Relaxed point defects in BPH (Cm)

Each is one defect in a periodic cell, named by the atoms that it adds and removes. Nearby atoms may have rearranged, and its site needn't be the most stable one. Unless it was free, the lattice is the bulk crystal's, which may come from another functional.

Si in place of one P atom (B36H36P35Si, charge +1), loosely relaxed in r2SCAN+rVV10:
108
Lattice="7.4661 -4.8064 -0.0362 7.4661 4.8064 -0.0362 -2.1936 0 16.4463" pbc="T T T"
B 8.425 -1.643 0.059
B 0.968 0.003 0.103
B 8.413 1.652 0.064
H 11.909 -1.597 0.4
H 4.454 -0.005 0.412
H 11.913 1.599 0.394
B 5.645 -3.207 0.583
B 5.654 -0.007 0.561
B 5.641 3.204 0.586
P 8.963 -3.212 0.989
Si 9.064 -0.002 0.97
P 8.961 3.214 0.991
H 2.897 -1.595 1.219
H 10.542 0.012 1.154
H 2.898 1.592 1.225
P 6.08 -3.21 2.517
P 6.096 0.007 2.535
P 6.079 3.216 2.519
B 8.065 -3.203 2.736
B 8.064 3.211 2.738
B 8.032 0.008 2.777
H 4.133 -1.609 3.19
H 11.606 0.002 3.175
H 4.132 1.61 3.193
B 5.334 -1.612 3.334
B 12.807 0 3.324
B 5.333 1.608 3.336
P 8.567 -1.595 3.712
P 8.565 1.601 3.719
P 1.1 0.003 3.767
H 9.972 -1.585 3.883
H 2.507 0.002 3.93
H 9.971 1.591 3.888
P 13.217 0.002 5.24
P 5.749 -1.6 5.274
P 5.748 1.608 5.274
B 7.721 -1.6 5.493
B 0.262 0.003 5.53
B 7.721 1.608 5.495
H 11.261 -1.599 5.905
H 3.796 -0.001 5.934
H 11.262 1.599 5.904
B 4.997 -3.209 6.098
B 4.998 -0.001 6.09
B 4.996 3.206 6.1
P 8.224 -3.204 6.483
P 8.224 0.002 6.48
P 8.223 3.207 6.486
H 9.631 0.001 6.65
H 2.164 -1.607 6.692
H 2.165 1.61 6.69
P 5.407 -3.201 8.022
P 5.41 0.002 8.018
P 5.407 3.205 8.022
B 7.379 -3.2 8.247
B 7.38 0.001 8.247
B 7.38 3.204 8.247
H 3.474 -1.599 8.744
H 10.939 -0.001 8.707
H 3.474 1.598 8.745
B 12.145 -0.003 8.828
B 4.68 -1.602 8.862
B 4.681 1.599 8.862
P 7.874 -1.602 9.239
P 7.874 1.602 9.239
P 0.402 -0.001 9.274
H 9.282 -1.602 9.392
H 1.809 -0.001 9.432
H 9.282 1.602 9.391
P 5.092 -1.601 10.793
P 12.552 0.001 10.758
P 5.092 1.602 10.794
B 7.068 -1.6 11.032
H 10.583 -1.616 11.013
B 7.068 1.601 11.032
H 10.584 1.601 11.006
B -0.404 0.001 11.068
H 3.118 -0.007 11.057
B 4.235 -3.203 11.509
B 4.241 -0.002 11.511
B 4.237 3.198 11.511
H 9.108 -0.002 11.729
H 1.638 -1.6 11.764
H 1.639 1.593 11.759
P 7.707 -3.206 11.953
P 7.71 -0.002 11.959
P 7.706 3.202 11.954
P 3.959 -3.203 13.459
P 3.965 0.001 13.465
P 3.963 3.202 13.463
H 10.03 -1.621 13.648
H 10.025 1.615 13.641
H 2.567 0.004 13.693
B 7.489 -3.211 13.918
B 7.495 -0.004 13.928
B 7.489 3.211 13.924
B 4.619 -1.602 14.317
B 12.063 -0.002 14.286
B 4.626 1.594 14.318
H 1.137 -1.594 14.443
H 8.611 -0.004 14.405
H 1.135 1.598 14.442
P 6.578 -1.61 14.535
P 6.582 1.6 14.536
P -0.898 -0.001 14.587
P 4.283 -1.616 16.308
P 11.736 0.001 16.252
P 4.277 1.619 16.314

Si in place of one P atom (B84H84P83Si, charge -1), relaxed in r2SCAN+rVV10:
252
Lattice="7.4661 -11.2149 -0.0362 7.4661 11.2149 -0.0362 -2.1936 0 16.4463" pbc="T T T"
B 8.464 -8.013 0.064
B 8.466 -4.806 0.068
B 8.465 -1.611 0.079
B 0.994 0 0.099
B 8.465 1.61 0.079
B 8.467 4.806 0.068
B 8.464 8.013 0.064
H 4.487 -6.409 0.418
H 4.488 -3.206 0.42
H 11.953 -1.605 0.386
H 4.489 0 0.421
H 11.953 1.605 0.386
H 4.488 3.206 0.42
H 4.488 6.409 0.418
B 5.687 -6.409 0.585
B 5.688 -3.203 0.585
B 13.152 -1.602 0.551
B 5.689 0 0.587
B 13.152 1.603 0.551
B 5.688 3.203 0.585
B 5.687 6.409 0.585
P 8.971 -6.41 1.022
P 8.97 -3.208 1.034
P 8.972 0 1.027
P 8.97 3.207 1.034
P 8.971 6.41 1.022
P 1.506 -1.6 1.057
P 1.506 1.6 1.057
H 10.364 -6.412 1.257
H 10.362 -3.21 1.268
H 2.898 -1.6 1.291
H 10.363 0 1.266
H 2.898 1.6 1.291
H 10.362 3.21 1.268
H 10.364 6.412 1.257
P 6.09 -9.613 2.506
P 6.089 -6.409 2.505
P 6.089 -3.205 2.507
P 6.09 0 2.508
P 6.089 3.205 2.506
P 6.089 6.409 2.505
P 6.09 9.613 2.506
B 8.076 -9.614 2.756
B 8.075 -6.411 2.756
B 8.074 -3.208 2.765
B 8.076 0 2.761
B 8.074 3.207 2.766
B 8.075 6.41 2.756
B 8.076 9.614 2.756
H 4.157 -4.809 3.208
H 11.625 -3.203 3.174
H 4.157 -1.603 3.209
H 11.625 0 3.174
H 4.157 1.603 3.209
H 11.625 3.203 3.174
H 4.157 4.809 3.208
B 12.829 0 3.315
B 5.36 4.807 3.35
B 5.362 -8.011 3.351
B 5.36 -4.807 3.35
B 5.361 -1.602 3.352
B 5.361 1.603 3.352
B 5.362 8.011 3.351
P 8.557 -8.012 3.757
P 8.555 -4.811 3.761
P 8.554 -1.602 3.763
P 1.093 0 3.793
P 8.554 1.602 3.764
P 8.555 4.811 3.761
P 8.558 8.012 3.757
H 9.958 -4.81 3.937
H 9.956 -1.602 3.939
H 9.957 1.602 3.939
H 9.958 4.81 3.937
H 2.494 -3.204 3.97
H 2.495 0 3.97
H 2.494 3.204 3.97
P 13.212 0 5.228
P 5.745 -8.01 5.263
P 5.743 -4.806 5.263
P 5.743 -1.602 5.266
P 5.743 1.602 5.266
P 5.743 4.806 5.263
P 5.745 8.01 5.263
B 7.724 -8.011 5.516
B 7.722 -4.81 5.516
B 7.721 -1.602 5.522
B 7.721 1.602 5.522
B 7.722 4.809 5.516
B 7.724 8.011 5.516
B 0.259 0 5.551
H 3.807 -3.207 5.949
H 11.278 -1.602 5.917
H 11.278 1.602 5.918
H 3.808 3.207 5.949
H 3.811 -6.41 5.953
H 3.807 0 5.951
H 3.811 6.41 5.953
B 5.014 -6.409 6.104
B 5.01 -3.206 6.105
B 12.481 -1.602 6.068
B 5.01 0 6.108
B 12.481 1.602 6.068
B 5.01 3.206 6.105
B 5.014 6.409 6.104
P 8.216 -6.41 6.51
P 8.213 -3.208 6.508
P 0.751 -1.602 6.544
P 8.209 0 6.522
P 0.751 1.602 6.544
P 8.213 3.208 6.508
P 8.216 6.409 6.51
H 9.619 -6.41 6.684
H 9.616 -3.208 6.681
H 2.154 -1.602 6.719
H 9.612 0 6.691
H 2.154 1.602 6.719
H 9.616 3.208 6.681
H 9.619 6.41 6.684
P 5.4 -9.613 8.017
P 5.401 -6.408 8.017
P 5.397 -3.202 8.017
P 5.394 0 8.021
P 5.397 3.203 8.017
P 5.4 6.408 8.017
P 5.4 9.613 8.017
B 7.375 -9.613 8.261
B 7.375 -6.408 8.263
B 7.372 -3.204 8.257
B 7.368 0 8.277
B 7.372 3.204 8.257
B 7.375 6.408 8.263
B 7.375 9.613 8.261
H 10.953 -3.205 8.723
H 3.472 -1.607 8.747
H 10.951 0 8.72
H 3.471 1.606 8.747
H 10.953 3.204 8.723
H 3.482 -4.811 8.756
B 12.157 0 8.832
H 3.482 4.811 8.756
B 4.694 -8.01 8.869
B 4.69 -4.807 8.868
B 4.679 -1.603 8.869
B 4.678 1.603 8.869
B 4.689 4.807 8.868
B 4.694 8.01 8.869
P 7.864 -8.011 9.253
P 7.857 -4.804 9.257
P 7.846 -1.612 9.271
P 0.395 0 9.29
P 7.846 1.612 9.271
P 7.857 4.804 9.257
P 7.864 8.01 9.253
H 9.26 -4.808 9.419
H 9.251 -1.615 9.418
H 9.25 1.615 9.419
H 9.26 4.808 9.419
H 1.801 -3.203 9.452
H 1.798 0 9.454
H 1.801 3.203 9.452
P 5.092 -8.009 10.786
P 5.084 -4.805 10.786
P 5.09 -1.601 10.783
P 12.546 0 10.75
P 5.089 1.601 10.783
P 5.083 4.805 10.786
P 5.091 8.009 10.786
B 7.063 -8.014 11.039
H 3.129 -6.415 11.014
B 7.056 -4.818 11.044
H 3.117 -3.215 11.019
B 7.046 -1.623 11.034
H 10.603 -1.62 10.973
H 3.116 0 11.012
B 7.045 1.623 11.035
H 10.603 1.62 10.973
H 3.116 3.215 11.019
B 7.056 4.817 11.044
H 3.129 6.415 11.014
B 7.063 8.014 11.039
B -0.412 0 11.073
B 4.238 -6.409 11.495
B 4.23 -3.201 11.492
B 11.707 -1.608 11.458
B 4.229 0 11.485
B 11.707 1.608 11.458
B 4.229 3.201 11.492
B 4.238 6.409 11.496
H 9.244 0.002 11.712
H 9.082 -6.41 11.76
H 9.064 -3.21 11.751
H 1.615 -1.598 11.794
H 1.615 1.597 11.794
H 9.064 3.209 11.751
H 9.082 6.41 11.759
P 7.685 -6.414 11.972
P 7.666 -3.204 11.96
P 0.219 -1.599 12.006
Si 7.771 0.001 11.989
P 0.219 1.599 12.006
P 7.666 3.204 11.96
P 7.685 6.414 11.972
P 3.967 -6.408 13.431
P 3.978 -3.197 13.432
P 11.422 -1.602 13.391
P 3.986 0 13.424
P 11.422 1.602 13.391
P 3.978 3.198 13.432
P 3.967 6.408 13.432
H 2.57 -6.407 13.628
H 2.581 -3.195 13.638
H 10.025 -1.596 13.585
H 2.589 0 13.636
H 10.025 1.596 13.584
H 2.581 3.196 13.639
H 2.57 6.407 13.628
B 7.474 -6.41 13.934
B 7.477 -3.202 13.931
B 7.477 3.201 13.931
B 7.474 6.41 13.934
B 0.006 -1.601 13.968
B 7.519 0 13.999
B 0.006 1.601 13.968
B 4.592 -8.014 14.315
B 4.599 -4.806 14.316
B 4.618 -1.598 14.318
B 12.056 0 14.277
B 4.618 1.598 14.318
B 4.599 4.806 14.316
B 4.592 8.014 14.315
H 8.584 -6.414 14.419
H 8.59 -3.215 14.412
H 8.59 3.215 14.411
H 8.585 6.414 14.419
H 1.116 -1.599 14.454
H 1.116 1.599 14.454
P 6.565 -8.011 14.557
P 6.571 -4.803 14.559
P 6.591 -1.59 14.581
P -0.904 0 14.591
H 8.594 0 14.572
P 6.591 1.59 14.581
P 6.571 4.803 14.559
P 6.565 8.011 14.557
P 11.754 0 16.231
P 4.292 -8.011 16.269
P 4.295 -4.806 16.271
P 4.298 -1.601 16.27
P 4.299 1.601 16.27
P 4.295 4.806 16.271
P 4.292 8.011 16.269
